Relaxed point defects in CuP15 (P21)

Each is one defect in a periodic cell, named by the atoms that it adds and removes. Nearby atoms may have rearranged, and its site needn't be the most stable one. Unless it was free, the lattice is the bulk crystal's, which may come from another functional.

One Cu vacancy (Cu3P60, charge +1), loosely relaxed in r2SCAN:
63
Lattice="-9.6999 0 -0.0426 0.0102 0 -11.6832 0 -13.191 0" pbc="T T T"
P -0.603 -10.266 -11.591
P -7.019 -10.176 -11.381
P -5.704 -1.471 -11.403
P -3.858 -10.232 -11.303
P -9.055 -1.445 -11.243
P -8.807 -7.268 -10.748
P -2.116 -7.268 -10.688
P -5.423 -7.234 -10.416
P -8.752 -10.542 -10.113
Cu -9.029 -5.087 -10.067
P -2.116 -10.554 -10.03
P -5.472 -10.477 -9.827
P -9.107 -8.64 -9.037
P -7.086 -4.632 -8.964
P -1.773 -8.64 -8.937
P -5.409 -8.605 -8.736
P -3.312 -4.623 -8.664
P -0.998 -4.612 -8.523
P -7.086 -2.735 -7.916
Cu -7.36 -8.174 -7.6
P -3.687 -2.677 -7.639
P -0.699 -2.636 -7.553
P -7.111 -5.927 -7.21
P -3.665 -5.952 -6.899
P -0.705 -5.92 -6.751
P -5.473 -2.989 -6.429
P -7.549 -11.756 -6.337
P -8.632 -2.917 -6.346
P -2.23 -2.83 -6.007
P -1.172 -11.842 -5.916
P -5.465 -5.198 -5.927
P -4.282 -11.847 -5.828
P -7.541 -9.516 -5.781
P -8.633 -5.112 -5.824
P -2.249 -5.083 -5.454
P -1.174 -9.64 -5.437
P -4.278 -9.628 -5.341
P -9.064 -12.569 -4.983
P -6.109 -12.59 -4.907
P -2.704 -12.621 -4.499
P -9.107 -9.266 -4.261
P -6.074 -9.319 -4.154
P -2.69 -9.388 -3.839
P -8.761 -11.217 -3.255
P -6.455 -11.263 -3.142
P -4.584 -1.734 -2.866
P -2.681 -11.291 -2.782
P -0.274 -1.963 -2.791
P -7.633 -2.002 -2.561
P -4.224 -3.728 -2.033
P -0.755 -3.883 -1.782
Cu -0.7 -11.654 -1.672
P -7.435 -3.967 -1.569
P -0.743 -0.65 -1.052
P -4.269 -0.515 -1.085
P -7.439 -0.666 -0.788
P -2.564 -3.55 -0.606
P -0.638 -8.021 -0.418
P -5.665 -3.679 -0.338
P -7.008 -7.957 -0.099
P -3.874 -8.015 -0.066
P -9.069 -3.679 -0.128
P -2.546 -1.373 -0.032

One Cu vacancy (Cu3P60, charge -1), loosely relaxed in r2SCAN:
63
Lattice="-9.6999 0 -0.0426 0.0102 0 -11.6832 0 -13.191 0" pbc="T T T"
P -0.615 -10.308 -11.584
P -5.882 -1.497 -11.636
P -2.746 -1.508 -11.553
P -7.029 -10.17 -11.293
P -9.129 -1.51 -11.268
P -3.881 -10.247 -11.242
P -8.829 -7.262 -10.738
P -2.141 -7.256 -10.721
P -5.438 -7.176 -10.519
P -8.796 -10.505 -10.062
P -2.11 -10.503 -9.992
Cu -9.046 -5.085 -10.02
P -5.472 -10.36 -9.729
P -9.128 -8.587 -9.003
P -1.798 -8.564 -8.929
P -7.097 -4.658 -8.871
P -5.386 -8.43 -8.756
P -3.394 -4.638 -8.558
P -1.05 -4.624 -8.456
P -7.14 -2.765 -7.826
Cu -7.348 -8.121 -7.619
P -3.78 -2.692 -7.532
P -0.751 -2.653 -7.475
P -7.187 -5.911 -7.116
P -3.751 -5.965 -6.792
P -0.76 -5.926 -6.67
P -7.328 -11.779 -6.338
P -5.556 -2.997 -6.309
P -8.699 -2.922 -6.253
P -4.063 -11.823 -5.967
P -0.868 -11.781 -5.986
P -7.334 -9.52 -5.863
P -2.29 -2.878 -5.925
P -5.545 -5.202 -5.81
P -8.711 -5.099 -5.717
P -4.046 -9.618 -5.577
P -0.895 -9.585 -5.569
P -2.311 -5.116 -5.366
P -8.835 -12.512 -4.935
P -5.839 -12.545 -4.926
P -2.443 -12.487 -4.574
P -5.797 -9.27 -4.324
P -8.863 -9.238 -4.333
Cu -2.361 -1.534 -4.108
P -2.481 -9.37 -4.022
P -6.161 -11.155 -3.21
P -8.507 -11.126 -3.216
P -4.332 -1.93 -2.979
P -2.468 -11.186 -2.891
P -8.003 -2.017 -2.756
P -0.659 -2.009 -2.637
P -4.293 -3.857 -1.994
P -7.654 -3.967 -1.725
P -0.993 -3.968 -1.648
P -4.299 -0.667 -1.215
P -7.649 -0.71 -0.977
P -0.983 -0.711 -0.861
P -5.886 -3.693 -0.484
P -0.643 -8.047 -0.404
P -2.756 -3.692 -0.405
P -7.052 -7.975 -0.12
P -3.88 -8.046 -0.105
P -9.159 -3.74 -0.141

One P vacancy (Cu4P59, charge +1), loosely relaxed in r2SCAN:
63
Lattice="-9.6999 0 -0.0426 0.0102 0 -11.6832 0 -13.191 0" pbc="T T T"
P -5.826 -1.606 -11.659
P -0.626 -10.207 -11.591
P -2.526 -1.207 -11.493
P -7.055 -10.138 -11.387
P -3.891 -10.243 -11.309
P -8.984 -1.403 -11.295
P -8.829 -7.216 -10.714
P -2.17 -7.248 -10.675
P -5.438 -7.218 -10.439
P -8.782 -10.49 -10.109
Cu -8.967 -4.996 -10.071
P -2.141 -10.518 -10.037
P -5.505 -10.441 -9.832
P -9.132 -8.601 -9.01
P -1.82 -8.609 -8.924
P -7.043 -4.585 -8.88
P -5.408 -8.573 -8.746
P -3.386 -4.555 -8.632
P -1.016 -4.543 -8.525
P -7.109 -2.746 -7.741
Cu -7.354 -8.171 -7.603
P -3.772 -2.674 -7.493
P -0.708 -2.632 -7.429
P -7.147 -5.931 -7.183
P -3.736 -5.986 -6.941
P -0.728 -5.958 -6.824
P -7.456 -11.807 -6.303
P -8.679 -2.991 -6.192
P -5.519 -3.045 -6.239
P -1.075 -11.84 -5.917
P -5.497 -5.272 -5.861
P -2.27 -2.97 -5.929
P -4.229 -11.872 -5.842
P -7.466 -9.54 -5.809
P -8.701 -5.195 -5.783
P -1.094 -9.637 -5.478
P -2.286 -5.235 -5.481
P -4.199 -9.65 -5.402
P -8.992 -12.568 -4.952
P -6.019 -12.596 -4.842
P -2.629 -12.593 -4.488
P -9.03 -9.263 -4.296
P -5.986 -9.301 -4.204
Cu -2.335 -1.659 -4.076
P -2.621 -9.413 -3.886
P -8.698 -11.181 -3.242
P -6.37 -11.21 -3.121
P -2.684 -11.279 -2.781
P -7.968 -1.807 -2.844
P -0.556 -1.886 -2.663
P -3.89 -2.609 -2.315
P -7.598 -3.795 -2.004
Cu -0.682 -11.581 -1.684
P -0.856 -3.822 -1.657
P -4.208 -0.687 -1.194
P -5.629 -3.569 -1.056
P -7.503 -0.598 -0.973
P -0.795 -0.527 -0.935
P -2.671 -3.344 -0.561
P -0.661 -7.958 -0.391
P -8.956 -3.63 -0.198
P -3.9 -8.019 -0.089
P -7.048 -7.922 -0.1

One P vacancy (Cu4P59, charge -1), loosely relaxed in r2SCAN:
63
Lattice="-9.6999 0 -0.0426 0.0102 0 -11.6832 0 -13.191 0" pbc="T T T"
P -0.596 -10.233 -11.632
P -2.534 -1.04 -11.507
P -7.033 -10.137 -11.4
P -8.885 -1.496 -11.412
P -3.874 -10.187 -11.34
P -8.823 -7.22 -10.715
P -2.133 -7.227 -10.701
P -5.439 -7.18 -10.456
P -8.763 -10.521 -10.134
P -2.124 -10.51 -10.074
Cu -9.108 -5.057 -9.98
P -5.476 -10.412 -9.85
P -9.115 -8.629 -9.032
P -1.793 -8.609 -8.958
P -7.132 -4.632 -8.878
P -5.405 -8.538 -8.763
P -3.455 -4.666 -8.548
P -1.113 -4.645 -8.445
P -7.184 -2.767 -7.786
Cu -7.355 -8.16 -7.604
P -3.838 -2.719 -7.519
P -0.8 -2.682 -7.473
P -7.218 -5.919 -7.147
P -3.796 -5.983 -6.773
P -0.818 -5.949 -6.67
P -7.342 -11.724 -6.346
P -5.598 -3.024 -6.269
P -8.759 -2.958 -6.24
P -0.924 -11.698 -6.009
P -4.107 -11.825 -5.913
P -2.34 -2.904 -5.92
P -7.366 -9.498 -5.782
P -5.597 -5.234 -5.796
P -8.753 -5.145 -5.732
P -0.952 -9.53 -5.454
P -4.092 -9.619 -5.412
P -2.358 -5.138 -5.346
P -8.887 -12.536 -5.039
P -5.898 -12.591 -4.922
P -2.45 -12.548 -4.635
P -8.898 -9.264 -4.234
P -5.866 -9.316 -4.186
Cu -2.346 -1.57 -4.113
P -2.519 -9.4 -3.884
P -8.584 -11.233 -3.257
P -6.25 -11.26 -3.157
P -2.541 -11.312 -2.87
P -4.26 -1.599 -2.886
P -8.022 -2.529 -2.819
P -0.655 -2.109 -2.659
Cu -0.582 -11.641 -1.714
P -7.801 -4.326 -1.67
P -4.576 -3.283 -1.524
P -1.224 -3.88 -1.44
P -7.416 -1 -1.275
P -4.219 -0.284 -1.126
P -0.733 -0.623 -1.007
P -0.633 -7.969 -0.413
P -5.615 -1.809 -0.207
P -3.885 -7.973 -0.092
P -7.042 -7.917 -0.111
P -9.181 -3.771 -0.145
P -2.82 -3.232 -0.099

One P vacancy (Cu4P59, charge -3), loosely relaxed in r2SCAN:
63
Lattice="-9.6999 0 -0.0426 0.0102 0 -11.6832 0 -13.191 0" pbc="T T T"
P -0.487 -10.227 -11.67
P -2.841 -1.014 -11.581
P -6.943 -10.136 -11.373
P -3.799 -10.206 -11.331
P -2.601 -3.097 -11.247
P -9.231 -1.446 -11.25
P -8.745 -7.216 -10.731
P -2.053 -7.235 -10.734
P -5.358 -7.173 -10.476
P -8.684 -10.509 -10.12
P -2.02 -10.502 -10.101
Cu -9.021 -5.038 -10.007
P -5.385 -10.388 -9.815
P -9.032 -8.609 -9.03
P -1.706 -8.603 -8.982
P -7.056 -4.631 -8.903
P -5.309 -8.495 -8.761
P -3.378 -4.704 -8.553
P -1.058 -4.621 -8.464
P -7.133 -2.755 -7.824
Cu -7.251 -8.112 -7.603
P -3.767 -2.739 -7.559
P -0.742 -2.657 -7.46
P -7.145 -5.895 -7.151
P -7.439 -11.508 -6.696
P -3.732 -5.982 -6.739
P -0.752 -5.933 -6.688
P -5.537 -2.984 -6.319
P -8.688 -2.945 -6.246
P -0.886 -11.79 -6.039
P -2.298 -2.88 -5.916
P -4.122 -12.125 -5.799
P -7.364 -9.548 -5.84
P -5.536 -5.188 -5.801
P -8.689 -5.131 -5.748
P -0.908 -9.605 -5.558
P -4.122 -9.893 -5.513
P -8.713 -12.515 -5.251
P -2.277 -5.113 -5.346
P -2.352 -12.562 -4.595
P -5.635 -13.064 -4.462
P -8.889 -9.3 -4.292
P -5.831 -9.518 -4.226
Cu -2.429 -1.56 -4.091
P -2.525 -9.445 -4.048
P -8.549 -11.331 -3.395
P -4.597 -1.406 -3.222
P -6.249 -11.383 -3.08
P -2.516 -11.255 -2.873
P -8.269 -2.073 -2.737
P -0.868 -2.08 -2.511
Cu -0.546 -11.627 -1.767
P -7.797 -3.98 -1.697
P -1.392 -3.863 -1.263
P -4.511 -0.439 -1.275
P -7.688 -0.752 -0.954
P -0.988 -0.534 -0.927
P -5.883 -3.775 -0.82
P -0.545 -7.967 -0.442
P -3.808 -7.993 -0.112
P -6.963 -7.922 -0.121
P -9.285 -3.679 -0.114
P -5.935 -1.712 -0.081

One P vacancy (Cu4P59, charge -2, atomic moments summing to 0.5 μB), loosely relaxed in r2SCAN:
63
Lattice="-9.6999 0 -0.0426 0.0102 0 -11.6832 0 -13.191 0" pbc="T T T"
P -2.799 -1.078 -11.532
P -6.971 -10.091 -11.418
P -3.808 -10.149 -11.38
P -2.669 -3.222 -11.45
P -9.151 -1.385 -11.233
P -8.756 -7.178 -10.731
P -2.07 -7.18 -10.728
P -5.373 -7.139 -10.482
P -8.704 -10.476 -10.156
P -2.048 -10.465 -10.13
Cu -8.988 -4.996 -9.981
P -5.403 -10.366 -9.877
P -9.052 -8.59 -9.049
P -1.733 -8.574 -8.995
P -5.327 -8.495 -8.788
P -7.039 -4.625 -8.833
P -3.349 -4.707 -8.514
P -1.022 -4.624 -8.421
P -7.105 -2.778 -7.712
Cu -7.262 -8.162 -7.613
P -3.744 -2.771 -7.473
P -0.71 -2.686 -7.367
P -7.121 -5.949 -7.126
P -3.699 -6.033 -6.731
P -0.723 -5.98 -6.68
P -7.422 -11.639 -6.618
P -5.503 -3.062 -6.224
P -8.663 -3.01 -6.149
P -0.942 -11.825 -6.043
P -7.409 -9.609 -5.869
P -4.194 -12.167 -5.798
P -5.506 -5.276 -5.766
P -2.274 -2.951 -5.842
P -8.661 -5.206 -5.711
P -0.978 -9.639 -5.561
P -4.18 -9.929 -5.506
P -2.246 -5.2 -5.314
P -8.789 -12.564 -5.223
P -2.415 -12.597 -4.596
P -5.715 -13.102 -4.476
P -8.935 -9.324 -4.327
P -5.899 -9.534 -4.242
P -2.588 -9.474 -4.039
Cu -2.422 -1.577 -4.042
P -8.618 -11.336 -3.385
P -6.32 -11.405 -3.098
P -4.554 -1.373 -3.128
P -2.559 -11.29 -2.874
P -8.255 -1.964 -2.775
P -0.831 -2.027 -2.493
Cu -0.58 -11.6 -1.758
P -7.771 -3.894 -1.833
P -1.237 -3.836 -1.282
P -5.717 -3.533 -1.311
P -4.464 -0.355 -1.182
P -7.68 -0.675 -0.986
P -0.977 -0.518 -0.874
P -0.565 -7.91 -0.44
P -6.978 -7.871 -0.131
P -3.818 -7.929 -0.124
P -9.142 -3.616 -0.1
P -5.912 -1.675 -0.126
P -0.524 -10.178 -0.003

One interstitial Cu atom (Cu5P60, charge +1), loosely relaxed in r2SCAN:
65
Lattice="-9.6999 0 -0.0426 0.0102 0 -11.6832 0 -13.191 0" pbc="T T T"
P -0.599 -10.242 -11.648
P -5.681 -1.393 -11.575
P -2.509 -1.341 -11.614
P -7.022 -10.095 -11.403
P -8.93 -1.383 -11.351
P -3.882 -10.216 -11.341
P -8.839 -7.221 -10.754
P -2.138 -7.242 -10.745
P -5.416 -7.2 -10.49
P -8.76 -10.493 -10.151
P -2.12 -10.516 -10.086
Cu -9.106 -5.051 -10.052
Cu -5.334 -4.934 -10.103
P -5.479 -10.378 -9.833
P -9.123 -8.606 -9.052
P -1.798 -8.606 -8.983
P -7.219 -4.657 -8.854
P -5.388 -8.5 -8.762
P -3.583 -4.577 -8.599
P -1.165 -4.6 -8.57
P -7.218 -2.744 -7.821
Cu -7.355 -8.17 -7.621
P -3.9 -2.645 -7.53
P -0.849 -2.65 -7.549
P -7.257 -5.947 -7.105
P -3.881 -5.956 -6.866
P -0.872 -5.941 -6.81
P -7.34 -11.809 -6.333
P -5.657 -2.984 -6.282
P -8.81 -2.948 -6.311
P -0.928 -11.808 -5.991
P -2.361 -2.903 -5.98
P -4.111 -11.87 -5.917
P -7.363 -9.553 -5.827
P -5.634 -5.198 -5.807
P -8.84 -5.146 -5.794
P -4.09 -9.65 -5.476
P -0.952 -9.611 -5.529
P -2.4 -5.153 -5.464
P -8.879 -12.576 -4.989
P -5.89 -12.594 -4.884
P -2.477 -12.554 -4.588
P -8.911 -9.274 -4.306
P -5.858 -9.303 -4.249
Cu -2.316 -1.6 -4.121
P -2.509 -9.392 -3.963
P -8.581 -11.207 -3.268
P -6.234 -11.214 -3.157
P -2.566 -11.26 -2.869
P -4.223 -2.039 -2.919
P -7.692 -2.142 -2.772
P -0.462 -2.056 -2.739
P -4.071 -3.894 -1.809
Cu -0.601 -11.649 -1.736
P -7.415 -4.018 -1.564
P -0.803 -3.931 -1.624
P -4.139 -0.644 -1.252
P -7.4 -0.713 -1.069
P -0.749 -0.648 -1.046
P -0.637 -7.981 -0.456
P -5.647 -3.624 -0.294
P -2.498 -3.56 -0.3
P -7.053 -7.885 -0.152
P -3.869 -8.01 -0.148
P -9.001 -3.641 -0.107

One interstitial Cu atom (Cu5P60, charge -1), loosely relaxed in r2SCAN:
65
Lattice="-9.6999 0 -0.0426 0.0102 0 -11.6832 0 -13.191 0" pbc="T T T"
P -0.653 -10.197 -11.643
P -5.718 -1.433 -11.612
P -2.547 -1.367 -11.614
P -8.921 -1.424 -11.513
P -7.08 -10.111 -11.404
P -3.93 -10.185 -11.336
P -8.861 -7.182 -10.741
P -2.189 -7.219 -10.69
P -5.485 -7.166 -10.461
P -8.817 -10.476 -10.142
P -2.172 -10.492 -10.078
Cu -9.046 -4.968 -10.092
P -5.531 -10.386 -9.841
P -9.158 -8.579 -9.039
P -1.84 -8.596 -8.952
P -5.436 -8.512 -8.764
P -7.135 -4.613 -8.845
P -1.123 -4.595 -8.56
P -3.644 -4.491 -8.628
P -7.27 -2.738 -7.764
Cu -7.374 -8.161 -7.602
P -0.859 -2.663 -7.547
P -3.962 -2.61 -7.514
P -7.294 -5.906 -7.105
P -3.916 -5.888 -6.906
P -0.873 -5.918 -6.796
P -7.433 -11.798 -6.349
P -8.86 -2.931 -6.253
P -5.706 -2.977 -6.212
P -0.99 -11.779 -6.009
P -2.39 -2.901 -5.974
P -4.174 -11.896 -5.937
P -7.444 -9.588 -5.828
P -5.66 -5.207 -5.781
P -8.864 -5.12 -5.749
P -4.184 -9.686 -5.49
P -1.02 -9.592 -5.534
P -2.433 -5.107 -5.475
P -8.963 -12.591 -5.004
P -5.948 -12.627 -4.861
P -2.531 -12.555 -4.62
P -8.988 -9.296 -4.288
Cu -5.895 -1.656 -4.346
P -5.934 -9.38 -4.221
Cu -2.376 -1.576 -4.205
P -2.598 -9.405 -3.986
P -8.683 -11.235 -3.261
P -6.309 -11.276 -3.124
P -2.644 -11.268 -2.889
P -7.518 -2.251 -2.853
P -4.172 -1.932 -2.928
P -0.605 -1.875 -2.849
P -4.124 -3.854 -1.882
P -0.82 -3.802 -1.84
Cu -0.687 -11.609 -1.729
P -7.3 -4.047 -1.68
P -7.369 -0.779 -1.228
P -4.162 -0.596 -1.198
P -0.844 -0.631 -1.11
P -2.496 -3.58 -0.454
P -0.69 -7.935 -0.42
P -5.626 -3.665 -0.288
P -8.983 -3.624 -0.281
P -3.93 -7.968 -0.097
P -7.082 -7.896 -0.127

One interstitial Cu atom (Cu5P60, charge -3), loosely relaxed in r2SCAN:
65
Lattice="-9.6999 0 -0.0426 0.0102 0 -11.6832 0 -13.191 0" pbc="T T T"
P -0.608 -10.258 -11.514
P -2.824 -1.353 -11.46
P -9.012 -1.198 -11.445
P -3.889 -10.271 -11.177
P -7.034 -10.166 -11.245
P -2.132 -7.255 -10.783
P -8.8 -7.178 -10.787
P -5.417 -7.154 -10.559
P -8.776 -10.437 -9.97
Cu -9.029 -5.015 -10.006
Cu -4.486 -2.11 -10.004
P -2.13 -10.471 -9.902
P -5.481 -10.306 -9.661
P -9.106 -8.481 -9.003
P -1.804 -8.493 -8.942
P -7.053 -4.793 -8.888
P -5.377 -8.355 -8.742
P -3.363 -4.847 -8.613
P -1.022 -4.723 -8.416
P -7.13 -2.819 -8.006
P -3.882 -2.805 -8
Cu -7.333 -8.098 -7.561
P -0.812 -2.711 -7.558
P -7.147 -5.881 -7.026
P -3.724 -5.948 -6.708
P -0.691 -5.941 -6.57
P -5.495 -2.89 -6.543
P -8.691 -2.868 -6.432
P -7.37 -11.787 -6.204
P -0.957 -11.807 -5.869
P -2.236 -2.901 -5.9
P -4.159 -11.881 -5.791
P -7.394 -9.55 -5.836
P -5.493 -5.038 -5.827
P -8.676 -4.985 -5.691
P -0.976 -9.588 -5.577
P -4.132 -9.646 -5.52
P -2.23 -4.978 -5.332
P -8.917 -12.524 -4.821
P -5.922 -12.547 -4.687
P -2.515 -12.517 -4.452
P -8.963 -9.194 -4.334
P -5.872 -9.23 -4.266
Cu -2.313 -1.574 -4.095
P -2.538 -9.309 -4.034
P -8.654 -11.064 -3.168
P -6.257 -11.064 -3.058
P -4.235 -2.074 -2.924
P -2.618 -11.094 -2.812
P -7.888 -2.14 -2.835
P -0.528 -1.994 -2.702
Cu -0.681 -11.557 -1.664
P -4.197 -3.884 -1.704
P -7.536 -3.929 -1.554
P -0.916 -3.852 -1.521
P -4.192 -0.589 -1.368
P -7.579 -0.6 -1.283
P -0.869 -0.561 -1.103
P -0.603 -8.091 -0.427
P -5.769 -3.454 -0.21
P -2.659 -3.467 -0.173
P -3.875 -8.102 -0.115
P -7.039 -7.989 -0.127
P -9.072 -3.523 -0.058
P -5.784 -1.272 -0.044

One interstitial P atom (Cu4P61, charge +1), loosely relaxed in r2SCAN:
65
Lattice="-9.6999 0 -0.0426 0.0102 0 -11.6832 0 -13.191 0" pbc="T T T"
P -7.019 -9.98 -11.588
P -6.865 -7.748 -11.553
P -5.983 -1.153 -11.594
P -3.796 -10.109 -11.459
P -3.871 -7.866 -11.526
P -2.832 -1.239 -11.503
P -9.201 -1.314 -11.216
P -8.785 -7.2 -10.649
P -2.046 -7.246 -10.535
P -5.357 -4.487 -10.418
P -8.699 -10.503 -10.278
P -5.479 -10.708 -10.162
P -2.09 -10.56 -10.164
Cu -9.018 -4.998 -10.069
P -5.345 -7.465 -9.903
P -7.068 -4.471 -9.063
P -9.08 -8.702 -9.046
P -1.715 -8.745 -8.911
P -5.378 -9.176 -8.628
P -3.058 -4.665 -8.568
P -0.818 -4.573 -8.399
P -6.894 -2.674 -7.798
Cu -7.31 -8.294 -7.642
P -3.498 -2.746 -7.53
P -6.881 -6.025 -7.421
P -0.512 -2.644 -7.356
P -3.423 -6.058 -6.877
P -0.506 -5.991 -6.748
P -7.509 -11.663 -6.401
P -5.292 -3.116 -6.362
P -8.406 -3.018 -6.234
P -4.269 -11.75 -5.958
P -1.109 -11.664 -6.045
P -5.298 -5.356 -6.026
P -8.349 -5.262 -5.931
P -2.089 -2.964 -5.846
P -7.508 -9.461 -5.722
P -4.267 -9.563 -5.35
P -1.128 -9.505 -5.425
P -2.04 -5.224 -5.364
P -9.058 -12.518 -5.122
P -6.061 -12.573 -5.025
P -2.636 -12.518 -4.672
P -9.073 -9.27 -4.203
P -6.032 -9.348 -4.099
Cu -2.443 -1.548 -4.103
P -2.68 -9.4 -3.841
P -8.765 -11.273 -3.305
P -6.429 -11.346 -3.188
P -2.729 -11.328 -2.874
P -4.423 -1.844 -2.912
P -8.084 -1.863 -2.73
P -0.739 -1.895 -2.595
P -4.341 -3.71 -1.826
Cu -0.767 -11.61 -1.738
P -7.75 -3.795 -1.685
P -1.098 -3.817 -1.556
P -4.365 -0.459 -1.217
P -7.771 -0.489 -0.967
P -1.038 -0.543 -0.869
P -0.61 -7.87 -0.385
P -5.994 -3.312 -0.402
P -2.813 -3.449 -0.234
P -9.237 -3.556 -0.093
P -0.595 -10.154 -0.017

One interstitial P atom (Cu4P61, charge +3), relaxed in r2SCAN:
65
Lattice="-9.6999 0 -0.0426 0.0102 0 -11.6832 0 -13.191 0" pbc="T T T"
P -9.177 -3.599 -11.71
P -5.884 -1.423 -11.564
P -2.744 -1.29 -11.562
P -6.964 -9.933 -11.442
P -3.82 -9.947 -11.393
P -9.129 -1.354 -11.252
P -8.811 -7.119 -10.806
P -2.034 -7.035 -10.789
P -5.433 -7.104 -10.531
P -5.353 -4.827 -10.253
P -8.719 -10.384 -10.22
P -2.079 -10.31 -10.124
Cu -9.081 -5.018 -9.982
P -5.403 -10.096 -9.861
P -9.079 -8.504 -9.11
P -1.726 -8.41 -9.018
P -7.147 -4.666 -8.876
P -5.324 -8.275 -8.703
P -3.095 -4.845 -8.347
P -0.856 -4.685 -8.275
P -6.872 -2.695 -7.921
Cu -7.354 -8.169 -7.618
P -3.515 -2.796 -7.58
P -0.568 -2.637 -7.47
P -6.948 -5.982 -7.055
P -3.466 -6.035 -6.518
P -0.515 -5.935 -6.485
P -7.48 -11.872 -6.357
P -5.316 -2.989 -6.39
P -8.424 -2.855 -6.37
P -1.086 -11.869 -5.998
P -4.253 -11.939 -5.915
P -7.479 -9.605 -5.861
P -2.097 -2.862 -5.89
P -5.335 -5.174 -5.777
P -8.411 -5.04 -5.72
P -1.096 -9.663 -5.591
P -4.245 -9.712 -5.519
P -2.034 -5.04 -5.166
P -9.025 -12.61 -4.997
P -6.043 -12.649 -4.891
P -2.625 -12.566 -4.556
P -9.056 -9.289 -4.373
P -5.995 -9.348 -4.271
Cu -2.428 -1.584 -4.052
P -2.651 -9.391 -4.03
P -8.73 -11.212 -3.303
P -6.389 -11.252 -3.176
P -2.719 -11.229 -2.872
P -4.394 -2.089 -2.933
P -7.994 -2.09 -2.756
P -0.675 -2.027 -2.615
P -4.2 -3.936 -1.811
Cu -0.749 -11.593 -1.738
P -7.754 -4.021 -1.654
P -1.026 -3.916 -1.504
P -4.356 -0.679 -1.261
P -7.622 -0.71 -1
P -0.95 -0.593 -0.95
P -0.594 -7.84 -0.543
P -5.939 -3.627 -0.476
P -7.054 -7.738 -0.253
P -3.784 -7.739 -0.207
P -2.725 -3.518 -0.195
P -0.584 -10.104 -0.025

One interstitial P atom (Cu4P61, charge -1), loosely relaxed in r2SCAN:
65
Lattice="-9.6999 0 -0.0426 0.0102 0 -11.6832 0 -13.191 0" pbc="T T T"
P -2.767 -1.261 -11.65
P -0.555 -10.249 -11.624
P -2.492 -3.509 -11.634
P -6.971 -10.149 -11.4
P -3.814 -10.249 -11.3
P -9.098 -1.432 -11.312
P -8.757 -7.214 -10.755
P -2.08 -7.249 -10.739
P -5.367 -7.221 -10.442
P -8.705 -10.51 -10.135
Cu -8.945 -5.036 -10.059
P -2.054 -10.518 -10.04
P -5.435 -10.451 -9.828
P -9.046 -8.603 -9.048
P -1.721 -8.59 -8.967
P -6.998 -4.707 -8.889
P -5.338 -8.574 -8.752
P -3.312 -4.716 -8.557
P -0.965 -4.659 -8.507
P -7.042 -2.808 -7.855
Cu -7.278 -8.153 -7.611
P -3.698 -2.753 -7.58
P -0.654 -2.684 -7.533
P -7.075 -5.93 -7.122
P -3.652 -5.982 -6.733
P -0.658 -5.944 -6.74
P -7.387 -11.646 -6.363
P -8.615 -2.952 -6.296
P -5.462 -3.017 -6.331
P -4.157 -11.715 -5.955
P -0.968 -11.583 -6.047
P -2.19 -2.89 -5.986
P -7.395 -9.433 -5.758
P -5.457 -5.206 -5.776
P -8.627 -5.132 -5.754
P -0.985 -9.429 -5.457
P -4.149 -9.523 -5.404
P -2.162 -5.126 -5.367
P -8.949 -12.469 -5.084
P -5.936 -12.529 -4.973
P -2.496 -12.432 -4.689
Cu -2.314 -1.423 -4.283
P -8.941 -9.21 -4.219
P -5.908 -9.278 -4.15
P -2.559 -9.32 -3.89
P -8.653 -11.206 -3.276
P -4.355 -1.827 -3.255
P -6.296 -11.252 -3.17
P -3.604 -3.834 -2.959
P -2.608 -11.235 -2.896
P -8.046 -2.087 -2.798
P -0.695 -2.004 -2.708
P -1.349 -3.935 -1.77
Cu -0.676 -11.645 -1.726
P -7.716 -3.961 -1.636
P -4.288 -0.662 -1.422
P -7.66 -0.661 -1.086
P -4.261 -4.482 -1.001
P -0.938 -0.635 -0.985
P -0.573 -7.992 -0.438
P -6.089 -3.569 -0.212
P -3.833 -8.047 -0.095
P -6.967 -7.93 -0.115
P -9.247 -3.619 -0.123
P -5.87 -1.365 -0.071

One interstitial P atom (Cu4P61, charge -3), loosely relaxed in r2SCAN:
65
Lattice="-9.6999 0 -0.0426 0.0102 0 -11.6832 0 -13.191 0" pbc="T T T"
P -3.726 -8.219 -11.695
P -9.075 -3.504 -11.694
P -2.701 -1.147 -11.688
P -9.071 -1.198 -11.365
P -6.903 -10.118 -11.247
P -3.705 -10.344 -10.913
P -8.67 -7.154 -10.864
P -2.007 -7.202 -10.817
P -5.292 -7.178 -10.543
P -8.777 -10.397 -10.198
Cu -8.94 -5.006 -9.997
P -5.447 -10.297 -9.571
P -2.029 -10.445 -9.47
P -9.023 -8.484 -9.106
P -1.579 -8.318 -8.923
P -7.007 -4.753 -8.795
P -5.339 -8.319 -8.699
P -3.307 -4.77 -8.52
P -0.955 -4.713 -8.41
P -7.041 -2.831 -7.827
P -2.996 -11.172 -7.661
Cu -7.345 -8.194 -7.57
P -3.693 -2.789 -7.558
P -0.667 -2.714 -7.489
P -7.124 -5.985 -7.011
P -3.674 -6.048 -6.716
P -0.651 -5.977 -6.591
P -1.237 -11.928 -6.395
P -5.457 -3.017 -6.304
P -8.612 -2.908 -6.257
P -7.501 -12.129 -6.049
P -4.285 -10.029 -5.977
P -1.016 -9.805 -5.892
P -2.211 -2.919 -5.941
P -4.483 -12.235 -5.786
P -7.475 -9.696 -5.828
P -5.46 -5.212 -5.762
P -8.63 -5.065 -5.656
P -2.222 -5.128 -5.337
P -9.093 -12.677 -4.695
P -2.593 -12.634 -4.726
P -2.697 -9.453 -4.511
P -9.121 -9.327 -4.479
P -6.14 -12.658 -4.441
P -6.008 -9.327 -4.288
Cu -2.333 -1.615 -4.12
P -8.762 -11.157 -3.22
P -2.65 -11.158 -3.148
P -6.493 -10.982 -2.976
P -4.272 -2.105 -2.989
P -7.965 -1.976 -2.829
P -0.594 -2 -2.682
Cu -0.796 -11.501 -1.759
P -4.203 -3.84 -1.697
P -7.589 -3.829 -1.573
P -0.955 -3.821 -1.46
P -4.274 -0.566 -1.46
P -7.593 -0.537 -1.143
P -0.909 -0.48 -1.074
P -0.47 -7.924 -0.537
P -5.859 -3.477 -0.292
P -6.886 -7.954 -0.177
P -2.66 -3.389 -0.164
P -5.835 -1.23 -0.06
P -0.56 -10.062 -0.036
